Relaxed structures: Fm-3m NaBr(100) on Fd-3m Si(100)

8 cells of NaBr(100) on 9 of Si(100), with [010] along [011]; the film is strained by −2.2% and −2.2% in the plane and +1.0% along its normal. The learned potential PET-MAD placed the film on the substrate, for up to three pairs of terminations. DFT then relaxed up to 6 Å on each side of the interface, with the rest of the substrate held and the rest of the film rigid, and the same atoms of each slab alone.

The interface (56 Br, 18 H, 56 Na and 153 Si atoms), relaxed in r2SCAN+rVV10:
283
Lattice="11.5209 0 0 0 11.5209 0 0 0 57.6" pbc="T T F"
H 1.923 1.66 6.87
H 5.763 1.66 6.87
H 9.603 1.66 6.87
H 1.923 5.5 6.87
H 5.763 5.5 6.87
H 9.603 5.5 6.87
H 1.923 9.34 6.87
H 5.763 9.34 6.87
H 9.603 9.34 6.87
H 1.915 3.691 8.02
H 5.755 3.691 8.02
H 9.595 3.691 8.02
H 1.915 7.531 8.02
H 5.755 7.531 8.02
H 9.595 7.531 8.02
H 1.915 11.371 8.02
H 5.755 11.371 8.02
H 9.595 11.371 8.02
Si 1.92 2.223 8.244
Si 5.76 2.223 8.244
Si 9.6 2.223 8.244
Si 1.92 6.063 8.244
Si 5.76 6.063 8.244
Si 9.6 6.063 8.244
Si 1.92 9.904 8.244
Si 5.76 9.904 8.244
Si 9.6 9.904 8.244
Si 3.839 1.896 9.535
Si 7.679 1.896 9.535
Si 11.52 1.896 9.535
Si 3.839 5.736 9.535
Si 7.679 5.736 9.535
Si 11.52 5.736 9.535
Si 3.839 9.576 9.535
Si 7.679 9.576 9.535
Si 11.52 9.576 9.535
Si 0 3.818 10.891
Si 3.841 3.818 10.891
Si 7.681 3.818 10.891
Si 0 7.658 10.891
Si 3.841 7.658 10.891
Si 7.681 7.658 10.891
Si 0 11.498 10.891
Si 3.841 11.498 10.891
Si 7.681 11.498 10.891
Si 1.92 0.002 12.247
Si 5.76 0.002 12.247
Si 9.6 0.002 12.247
Si 1.92 3.842 12.247
Si 5.76 3.842 12.247
Si 9.6 3.842 12.247
Si 1.92 7.683 12.247
Si 5.76 7.683 12.247
Si 9.6 7.683 12.247
Si 1.92 1.92 13.602
Si 5.76 1.92 13.602
Si 9.601 1.92 13.602
Si 1.92 5.76 13.602
Si 5.76 5.76 13.602
Si 9.601 5.76 13.602
Si 1.92 9.601 13.602
Si 5.76 9.601 13.602
Si 9.601 9.601 13.602
Si 0 1.92 14.96
Si 3.84 1.92 14.96
Si 7.681 1.92 14.96
Si 0 5.76 14.96
Si 3.84 5.76 14.96
Si 7.681 5.76 14.96
Si 0 9.601 14.96
Si 3.84 9.601 14.96
Si 7.681 9.601 14.96
Si 0 0 16.317
Si 3.84 0 16.317
Si 7.681 0 16.317
Si 0 3.84 16.317
Si 3.84 3.84 16.317
Si 7.681 3.84 16.317
Si 0 7.681 16.317
Si 3.84 7.681 16.317
Si 7.681 7.681 16.317
Si 1.92 0 17.675
Si 5.76 0 17.675
Si 9.601 0 17.675
Si 1.92 3.84 17.675
Si 5.76 3.84 17.675
Si 9.601 3.84 17.675
Si 1.92 7.681 17.675
Si 5.76 7.681 17.675
Si 9.601 7.681 17.675
Si 1.92 1.92 19.033
Si 5.76 1.92 19.033
Si 9.601 1.92 19.033
Si 1.92 5.76 19.033
Si 5.76 5.76 19.033
Si 9.601 5.76 19.033
Si 1.92 9.601 19.033
Si 5.76 9.601 19.033
Si 9.601 9.601 19.033
Si 0 1.92 20.391
Si 3.84 1.92 20.391
Si 7.681 1.92 20.391
Si 0 5.76 20.391
Si 3.84 5.76 20.391
Si 7.681 5.76 20.391
Si 0 9.601 20.391
Si 3.84 9.601 20.391
Si 7.681 9.601 20.391
Si 0 0 21.748
Si 3.84 0 21.748
Si 7.681 0 21.748
Si 0 3.84 21.748
Si 3.84 3.84 21.748
Si 7.681 3.84 21.748
Si 0 7.681 21.748
Si 3.84 7.681 21.748
Si 7.681 7.681 21.748
Si 1.92 0 23.106
Si 5.76 0 23.106
Si 9.601 0 23.106
Si 1.92 3.84 23.106
Si 5.76 3.84 23.106
Si 9.601 3.84 23.106
Si 1.92 7.681 23.106
Si 5.76 7.681 23.106
Si 9.601 7.681 23.106
Si 1.92 1.92 24.464
Si 5.76 1.92 24.464
Si 9.601 1.92 24.464
Si 1.92 5.76 24.464
Si 5.76 5.76 24.464
Si 9.601 5.76 24.464
Si 1.92 9.601 24.464
Si 5.76 9.601 24.464
Si 9.601 9.601 24.464
Si 3.855 9.618 25.748
Si 3.84 1.939 25.753
Si 7.667 1.905 25.849
Si 3.838 5.79 25.762
Si 7.673 9.583 25.847
Si 0.002 1.935 25.88
Si 7.67 5.744 25.853
Si 0.01 5.763 25.877
Si 0.012 9.616 25.859
Si 3.838 0.018 27.056
Si 3.796 3.865 27.073
Si 3.833 7.716 27.08
Si 7.677 3.816 27.237
Si 7.668 7.658 27.228
Si 7.678 11.504 27.222
Si 0.028 3.862 27.304
Si 0.05 7.706 27.265
Si 0.029 11.519 27.261
Si 2.028 0.081 28.538
Si 5.699 3.858 28.542
Si 5.7 7.79 28.535
Si 5.699 11.444 28.517
Si 2.027 3.869 28.582
Si 9.571 7.59 28.621
Si 2.029 7.666 28.586
Si 9.591 11.425 28.605
Si 9.555 3.743 28.667
Si 4.736 1.883 29.307
Si 4.714 5.835 29.303
Si 2.818 9.656 29.599
Si 10.417 5.647 29.686
Si 10.334 9.507 29.744
Si 9.078 1.781 29.941
Si 2.49 1.951 29.896
Si 2.457 5.777 29.93
Si 5.2 9.626 29.917
Br 10.87 1.562 31.822
Br 2.315 9.917 32.098
Na 11.133 4.427 32.541
Na 11.034 10.051 32.63
Br 8.187 4.361 32.741
Na 2.404 6.97 32.746
Br 8.24 10.08 32.677
Na 2.43 1.379 32.752
Br 5.285 1.363 32.792
Na 8.075 1.464 32.753
Na 5.269 4.25 32.825
Na 8.193 7.209 32.825
Na 5.385 9.993 32.811
Br 5.303 7.107 32.868
Br 11.063 7.226 32.987
Br 2.399 4.15 33.129
Br 2.4 1.315 35.739
Na 5.314 1.411 35.733
Br 8.218 1.411 35.735
Na 8.204 4.322 35.692
Na 8.217 10.057 35.669
Br 11.119 10.127 35.669
Br 5.332 4.262 35.842
Br 11.061 4.265 35.792
Na 5.321 7.14 35.764
Br 2.442 7.193 35.803
Br 8.193 7.205 35.831
Na 11.075 7.17 35.803
Br 5.303 10.049 35.757
Na 11.061 1.451 35.874
Na 2.432 4.276 35.884
Na 2.446 10.005 35.881
Na 2.438 1.408 38.763
Br 5.318 1.408 38.763
Na 8.198 1.408 38.763
Br 11.079 1.408 38.763
Br 2.438 4.288 38.763
Na 5.318 4.288 38.763
Br 8.198 4.288 38.763
Na 11.079 4.288 38.763
Na 2.438 7.168 38.763
Br 5.318 7.168 38.763
Na 8.198 7.168 38.763
Br 11.079 7.168 38.763
Br 2.438 10.049 38.763
Na 5.318 10.049 38.763
Br 8.198 10.049 38.763
Na 11.079 10.049 38.763
Br 2.438 1.408 41.738
Na 5.318 1.408 41.738
Br 8.198 1.408 41.738
Na 11.079 1.408 41.738
Na 2.438 4.288 41.738
Br 5.318 4.288 41.738
Na 8.198 4.288 41.738
Br 11.079 4.288 41.738
Br 2.438 7.168 41.738
Na 5.318 7.168 41.738
Br 8.198 7.168 41.738
Na 11.079 7.168 41.738
Na 2.438 10.049 41.738
Br 5.318 10.049 41.738
Na 8.198 10.049 41.738
Br 11.079 10.049 41.738
Na 2.438 1.408 44.713
Br 5.318 1.408 44.713
Na 8.198 1.408 44.713
Br 11.079 1.408 44.713
Br 2.438 4.288 44.713
Na 5.318 4.288 44.713
Br 8.198 4.288 44.713
Na 11.079 4.288 44.713
Na 2.438 7.168 44.713
Br 5.318 7.168 44.713
Na 8.198 7.168 44.713
Br 11.079 7.168 44.713
Br 2.438 10.049 44.713
Na 5.318 10.049 44.713
Br 8.198 10.049 44.713
Na 11.079 10.049 44.713
Br 2.443 1.408 47.668
Na 5.328 1.412 47.707
Br 8.204 1.408 47.668
Na 11.089 1.412 47.707
Na 2.448 4.292 47.707
Br 5.323 4.288 47.668
Na 8.208 4.292 47.707
Br 11.084 4.288 47.668
Br 2.443 7.168 47.668
Na 5.328 7.173 47.707
Br 8.204 7.168 47.668
Na 11.089 7.173 47.707
Br 5.323 10.049 47.668
Br 11.084 10.049 47.668
Na 2.448 10.053 47.707
Na 8.208 10.053 47.707
Na 2.443 1.408 50.588
Na 8.204 1.408 50.588
Na 5.324 4.289 50.588
Na 11.084 4.289 50.588
Na 2.443 7.169 50.588
Na 8.204 7.169 50.588
Na 5.324 10.049 50.588
Na 11.084 10.049 50.588
Br 5.324 1.407 50.732
Br 11.084 1.407 50.732
Br 2.443 4.287 50.732
Br 8.204 4.287 50.732
Br 5.324 7.167 50.732
Br 11.084 7.167 50.732
Br 2.443 10.047 50.732
Br 8.204 10.047 50.732

The strained slab of Fm-3m NaBr(100) alone (56 Br and 56 Na atoms), relaxed in r2SCAN+rVV10:
112
Lattice="11.5209 0 0 0 11.5209 0 0 0 32" pbc="T T F"
Br 5.337 1.422 7.014
Br 11.097 1.423 7.012
Br 2.456 4.302 7.011
Br 8.217 4.301 7.012
Br 5.337 7.181 7.011
Br 11.097 7.181 7.009
Br 2.458 10.062 7.013
Br 8.216 10.06 7.011
Na 2.457 1.423 7.158
Na 8.216 1.422 7.158
Na 5.337 4.303 7.158
Na 11.097 4.302 7.159
Na 2.458 7.183 7.158
Na 8.215 7.182 7.159
Na 5.337 10.064 7.159
Na 11.097 10.064 7.159
Na 5.333 1.421 10.026
Na 11.095 1.421 10.019
Na 2.453 4.301 10.022
Na 8.214 4.302 10.022
Na 5.334 7.182 10.017
Na 11.094 7.181 10.02
Na 2.453 10.062 10.026
Na 8.214 10.062 10.021
Br 2.453 1.421 10.067
Br 8.215 1.421 10.066
Br 5.333 4.301 10.069
Br 11.094 4.301 10.069
Br 2.454 7.181 10.067
Br 8.213 7.181 10.069
Br 5.334 10.061 10.069
Br 11.094 10.061 10.067
Na 2.449 1.421 13.021
Br 5.329 1.421 13.021
Na 8.209 1.421 13.021
Br 11.09 1.421 13.021
Br 2.449 4.301 13.021
Na 5.329 4.301 13.021
Br 8.209 4.301 13.021
Na 11.09 4.301 13.021
Na 2.449 7.181 13.021
Br 5.329 7.181 13.021
Na 8.209 7.181 13.021
Br 11.09 7.181 13.021
Br 2.449 10.061 13.021
Na 5.329 10.061 13.021
Br 8.209 10.061 13.021
Na 11.09 10.061 13.021
Br 2.449 1.421 15.996
Na 5.329 1.421 15.996
Br 8.209 1.421 15.996
Na 11.09 1.421 15.996
Na 2.449 4.301 15.996
Br 5.329 4.301 15.996
Na 8.209 4.301 15.996
Br 11.09 4.301 15.996
Br 2.449 7.181 15.996
Na 5.329 7.181 15.996
Br 8.209 7.181 15.996
Na 11.09 7.181 15.996
Na 2.449 10.061 15.996
Br 5.329 10.061 15.996
Na 8.209 10.061 15.996
Br 11.09 10.061 15.996
Na 2.449 1.421 18.972
Br 5.329 1.421 18.972
Na 8.209 1.421 18.972
Br 11.09 1.421 18.972
Br 2.449 4.301 18.972
Na 5.329 4.301 18.972
Br 8.209 4.301 18.972
Na 11.09 4.301 18.972
Na 2.449 7.181 18.972
Br 5.329 7.181 18.972
Na 8.209 7.181 18.972
Br 11.09 7.181 18.972
Br 2.449 10.061 18.972
Na 5.329 10.061 18.972
Br 8.209 10.061 18.972
Na 11.09 10.061 18.972
Br 2.454 1.421 21.927
Br 8.215 1.421 21.927
Br 5.334 4.301 21.927
Br 11.095 4.301 21.927
Br 2.454 7.181 21.927
Br 8.215 7.181 21.927
Br 5.334 10.062 21.927
Br 11.095 10.062 21.927
Na 5.339 1.425 21.966
Na 11.1 1.425 21.966
Na 2.459 4.305 21.966
Na 8.22 4.305 21.966
Na 5.339 7.185 21.966
Na 11.1 7.185 21.966
Na 2.459 10.066 21.966
Na 8.22 10.066 21.966
Na 2.454 1.421 24.846
Na 8.215 1.421 24.846
Na 5.335 4.301 24.846
Na 11.095 4.301 24.846
Na 2.454 7.181 24.846
Na 8.215 7.181 24.846
Na 5.335 10.062 24.846
Na 11.095 10.062 24.846
Br 5.335 1.419 24.991
Br 11.095 1.419 24.991
Br 2.455 4.3 24.991
Br 8.215 4.3 24.991
Br 5.335 7.18 24.991
Br 11.095 7.18 24.991
Br 2.455 10.06 24.991
Br 8.215 10.06 24.991
